Relaxed surfaces of Ti2InN (P63/mmc)

Miller indices refer to the conventional cell with roughly a = 3.1 Å, c = 14.0 Å. A slab's termination, or an adsorbate's site, needn't be the most stable one. Unless it was free, the lattice is the bulk crystal's, which may come from another functional.

A (0001) slab with In beyond the crystal's formula (In3N2Ti4), relaxed in r2SCAN:
9
Lattice="3.0676 0 0 -1.5338 2.6566 0 0 0 28.7357" pbc="T T F"
In 1.534 0.886 7.304
Ti 0 1.771 9.742
N 0 0 10.871
Ti 1.534 0.886 11.976
In 0 1.771 14.368
Ti 1.534 0.886 16.76
N 0 0 17.865
Ti 0 1.771 18.994
In 1.534 0.886 21.432
